Relaxed structures: amorphous SiO2/HfO2 with an oxide layer of 75% Sm and 25% Bi

Each slab has the added oxide between SiO2 below and HfO2 above. Learned potentials melted, quenched and relaxed it. DFT then relaxed only its middle, for up to 12 steps.

A slab (Bi2Hf24O108Si24Sm6), relaxed in r2SCAN:
164
Lattice="10.5 0 0 0 10.5 0 0 0 29" pbc="T T F"
O 7.371 4.934 5.031
O 4.651 5.591 5.003
O 2.756 3.813 5.239
O 6.246 7.569 5.218
O 1.428 1.684 5.278
O 9.384 2.866 5.273
O 9.777 0.232 5.543
Si 6.162 5.963 5.52
O 4.251 1.66 5.705
Si 10.389 1.69 5.847
Si 3.29 5.213 5.822
O 2.093 6.323 5.834
O 6.211 10.37 5.844
Si 2.782 2.344 5.927
O 6.855 2.518 5.883
Si 8.045 3.649 5.859
O 8.3 8.687 5.991
O 0.492 8.458 6.181
Si 6.706 8.83 6.164
Si 5.757 1.38 6.318
Si 9.676 9.382 6.426
Si 1.117 7.121 6.873
O 6.214 5.723 7.126
O 8.59 4.231 7.299
O 3.717 4.89 7.352
O 10.267 6.33 7.358
O 10.495 1.789 7.478
O 2.528 2.356 7.546
O 6.161 8.542 7.661
O 5.701 1.542 7.931
O 9.468 9.701 7.997
Si 9.78 4.975 8.125
O 2.06 7.514 8.144
O 0.676 4.146 8.163
Si 5.046 5.304 8.157
Si 1.121 2.605 8.32
O 8.03 1.82 8.727
O 5.823 3.949 8.837
Si 8.694 0.345 8.999
Si 6.414 2.406 9.098
Si 6.774 8.561 9.167
O 7.948 7.479 9.317
O 4.691 6.293 9.358
O 9.331 5.351 9.613
Si 1.621 8.197 9.575
O 1.537 9.827 9.622
O 7.418 9.989 9.609
O 1.252 1.993 9.788
O 0.169 7.624 9.998
Si 9.202 6.868 10.205
O 9.7 0.447 10.26
O 5.529 8.526 10.251
Si 0.811 0.559 10.409
O 6.146 1.889 10.575
Si 4.426 7.332 10.553
O 2.883 7.828 10.552
O 8.847 6.903 11.723
Sm 6.423 0.182 11.986
O 1.146 0.601 11.956
O 4.782 6.792 12.012
O 7.521 9.009 13.413
Si 0.722 0.516 13.53
O 6.976 1.583 13.582
Si 4.528 6.607 13.608
Sm 9.507 7.693 13.619
O 4.929 10.44 13.656
O 0.433 9.459 13.83
O 10.237 1.753 13.993
O 4.969 5.087 13.957
O 3.012 7.005 14.01
Bi 8.365 2.99 14.317
O 2.095 0.807 14.355
O 9.75 5.542 14.357
O 5.381 7.741 14.445
O 2.602 4.008 14.635
Sm 3.141 9.318 14.623
Si 6.852 8.436 14.789
Si 4.177 4.118 15.02
Hf 5.761 0.857 15.222
O 4.871 2.695 15.283
O 7.875 7.285 15.3
Sm 1.46 2.429 15.772
O 7.926 1.599 15.947
Sm 1.918 6.049 15.883
O 6.721 9.606 15.905
Hf 9.109 5.842 16.153
O 0.08 7.351 16.192
O 4.199 10.467 16.262
O 7.746 4.361 16.405
O 4.04 5 16.4
O 0.304 4.361 16.511
O 10.493 0.743 16.608
O 2.627 8.269 16.7
Si 9.063 1.315 17.05
Sm 0.371 9.055 17.654
Hf 3.94 9.254 17.922
O 9.242 2.638 18.037
O 1.863 2.652 18.069
O 5.666 8.006 18.123
O 8.591 0.252 18.187
O 5.865 2.735 18.191
O 8.798 8.055 18.205
O 1.976 5.517 18.279
Bi 4.022 4.042 18.353
O 5.779 5.35 18.422
O 9.194 5.378 18.355
Hf 7.396 4.114 18.469
Hf 0.408 4.137 18.594
O 2.334 10.27 18.625
Hf 7.194 9.208 18.673
O 5.472 10.472 18.697
O 0.493 7.815 19.585
Hf 1.916 1.378 19.739
O 3.682 7.93 19.662
Hf 5.816 1.533 19.838
Hf 5.549 6.754 19.813
Hf 9.092 6.812 19.84
Hf 9.149 1.436 19.948
Hf 2.103 6.692 19.924
O 7.551 2.717 20.049
O 3.842 1.848 20.067
O 0.294 2.693 20.074
O 7.253 7.924 20.211
O 0.254 0.146 20.3
O 0.354 5.367 20.349
O 3.877 5.407 20.346
O 7.454 5.401 20.273
O 7.413 0.114 20.364
O 2.109 1.271 21.991
O 5.603 1.269 21.985
O 9.112 1.272 21.983
O 2.109 6.519 21.987
O 5.606 6.52 21.987
O 9.11 6.523 21.985
O 2.107 3.997 22.181
O 5.604 3.998 22.176
O 9.106 4 22.178
O 2.109 9.246 22.179
O 5.605 9.248 22.183
O 9.109 9.252 22.179
Hf 0.356 5.117 22.47
Hf 3.855 5.118 22.472
Hf 7.356 5.117 22.47
Hf 0.36 10.368 22.472
Hf 3.857 10.367 22.476
Hf 7.357 10.366 22.47
Hf 2.106 2.533 23.573
Hf 5.605 2.532 23.566
Hf 9.106 2.531 23.565
Hf 2.107 7.782 23.57
Hf 5.607 7.781 23.571
Hf 9.108 7.784 23.567
O 0.357 1.243 23.942
O 3.858 1.244 23.945
O 7.358 1.242 23.936
O 0.357 6.494 23.939
O 3.856 6.492 23.942
O 7.358 6.493 23.939
O 0.354 3.683 23.996
O 3.857 3.685 23.998
O 7.354 3.682 23.992
O 0.357 8.935 23.997
O 3.855 8.934 24.003
O 7.357 8.933 23.996

A slab (Bi2Hf24O108Si24Sm6), relaxed in r2SCAN:
164
Lattice="10.5 0 0 0 10.5 0 0 0 30" pbc="T T F"
O 0.847 8.879 5.441
O 0.932 1.259 5.656
O 0.265 6.257 5.767
O 2.784 7.264 5.783
Si 1.23 7.497 6.211
Si 0.783 10.255 6.292
O 1.045 3.868 6.361
O 8.918 4.305 6.43
O 5.348 8.243 6.393
O 4.71 5.647 6.521
Si 4.135 7.156 6.64
Si 10.377 4.962 6.674
Si 1.398 2.364 6.785
O 9.794 10.191 6.888
O 8.168 1.87 7.011
O 2.973 2.084 7.087
O 4.761 0.127 7.177
O 6.418 3.913 7.208
O 2.071 10.156 7.31
Si 7.937 3.423 7.384
O 7.31 9.97 7.393
Si 5.804 9.42 7.461
Si 8.584 0.428 7.635
Si 3.33 0.616 7.716
Si 5.347 4.935 7.836
O 1.03 7.616 7.84
O 0.608 2.029 8.166
O 10.328 5.417 8.236
O 3.703 7.353 8.198
O 4.253 4.157 8.745
O 5.888 6.121 8.858
O 8.192 3.64 8.958
Si 0.256 6.779 9.005
O 5.713 8.797 8.965
O 9.165 0.664 9.157
O 3.46 0.611 9.324
Si 4.938 7.411 9.255
Si 0.032 1.403 9.547
O 9.922 8.05 9.725
O 1.234 6.245 10.202
O 0.704 0.141 10.331
Si 4.309 3.823 10.343
O 10.281 2.726 10.461
Si 8.782 3.422 10.459
O 5.865 3.615 10.711
Si 4.034 0.92 10.775
O 4.484 7.426 10.798
Si 10.433 9.225 10.815
O 5.66 1.024 10.894
O 3.482 2.523 10.899
O 8.72 4.843 11.198
O 7.958 2.314 11.308
O 3.771 4.992 11.277
Si 6.373 2.327 11.575
O 1.139 8.48 11.605
Si 1.176 6.869 11.702
O 3.367 0.08 11.903
O 9.307 9.578 11.915
Si 4.071 6.402 11.979
O 10.368 6.313 12.437
Si 8.844 5.729 12.564
O 2.562 6.684 12.566
O 7.683 6.888 12.611
Sm 2.033 1.453 13.021
O 6.006 2.481 13.126
O 5.183 6.346 13.15
Si 9.536 9.743 13.561
Si 6.486 7.303 13.714
O 0.331 0.242 13.775
O 6.084 8.824 13.838
O 8.693 4.894 13.937
O 0.758 3.115 14.188
O 8.36 0.107 14.261
O 9.797 8.311 14.277
Sm 6.05 0.526 14.503
O 3.508 1.198 14.531
Sm 6.575 4.126 14.776
O 1.046 5.851 14.866
Bi 1.862 7.906 14.865
O 6.942 6.603 15.132
Sm 9.645 1.793 15.335
Si 1.077 4.269 15.282
O 7.535 2.404 15.49
Sm 9.287 6.62 15.67
O 3.578 7.064 15.75
O 2.564 3.897 15.884
O 10.478 4.127 16.485
O 5.325 0.761 16.579
Sm 3.025 1.531 16.61
O 5.233 4.381 16.632
O 0.749 7.843 16.629
O 0.722 0.808 16.781
Hf 3.527 5.457 16.785
O 8.574 7.913 17.418
Bi 6.537 7.647 17.756
O 1.933 5.685 18.12
O 7.133 5.61 18.197
O 3.667 10.149 18.257
O 4.233 2.583 18.448
Hf 5.464 0.767 18.519
O 1.675 2.567 18.452
O 9.583 2.576 18.499
O 9.788 5.911 18.526
Hf 0.212 7.705 18.48
O 4.452 5.919 18.56
Hf 0.312 0.966 18.708
Hf 0.465 4.242 18.67
Hf 5.701 4.182 18.779
O 10.064 9.584 18.788
O 6.754 2.348 18.853
O 6.969 10.044 18.888
O 1.856 7.889 19.635
O 7.151 7.673 19.873
Hf 8.272 5.973 19.968
Hf 3.045 6.102 19.985
Hf 8.435 9.359 20.026
Hf 3.099 9.518 20.034
O 1.771 0.66 20.116
Hf 2.971 2.566 20.052
Hf 8.304 2.675 20.067
O 1.838 4.337 20.251
O 7.089 4.345 20.342
O 9.649 4.243 20.447
O 4.43 0.771 20.487
O 9.258 0.819 20.456
O 4.376 4.222 20.464
O 9.615 7.669 20.48
O 4.209 7.809 20.533
O 3.169 2.524 22.145
O 8.416 2.522 22.142
O 3.164 6.016 22.147
O 8.414 6.016 22.149
O 3.168 9.515 22.149
O 8.416 9.513 22.147
O 0.442 2.519 22.342
O 5.693 2.517 22.337
O 5.691 6.016 22.345
O 0.442 9.515 22.345
O 5.692 9.516 22.342
O 0.44 6.018 22.351
Hf 4.58 0.767 22.631
Hf 9.83 0.767 22.629
Hf 4.576 4.266 22.63
Hf 9.827 4.267 22.634
Hf 4.577 7.765 22.631
Hf 9.827 7.767 22.637
Hf 1.914 2.518 23.729
Hf 7.164 2.518 23.726
Hf 1.913 6.016 23.734
Hf 7.162 6.016 23.732
Hf 1.913 9.515 23.733
Hf 7.162 9.515 23.73
O 3.207 0.769 24.101
O 8.456 0.769 24.096
O 3.205 4.266 24.104
O 8.456 4.266 24.106
O 3.204 7.766 24.102
O 8.454 7.767 24.107
O 0.767 0.768 24.155
O 6.017 0.769 24.155
O 0.764 4.265 24.161
O 6.014 4.266 24.155
O 0.764 7.769 24.165
O 6.014 7.767 24.158
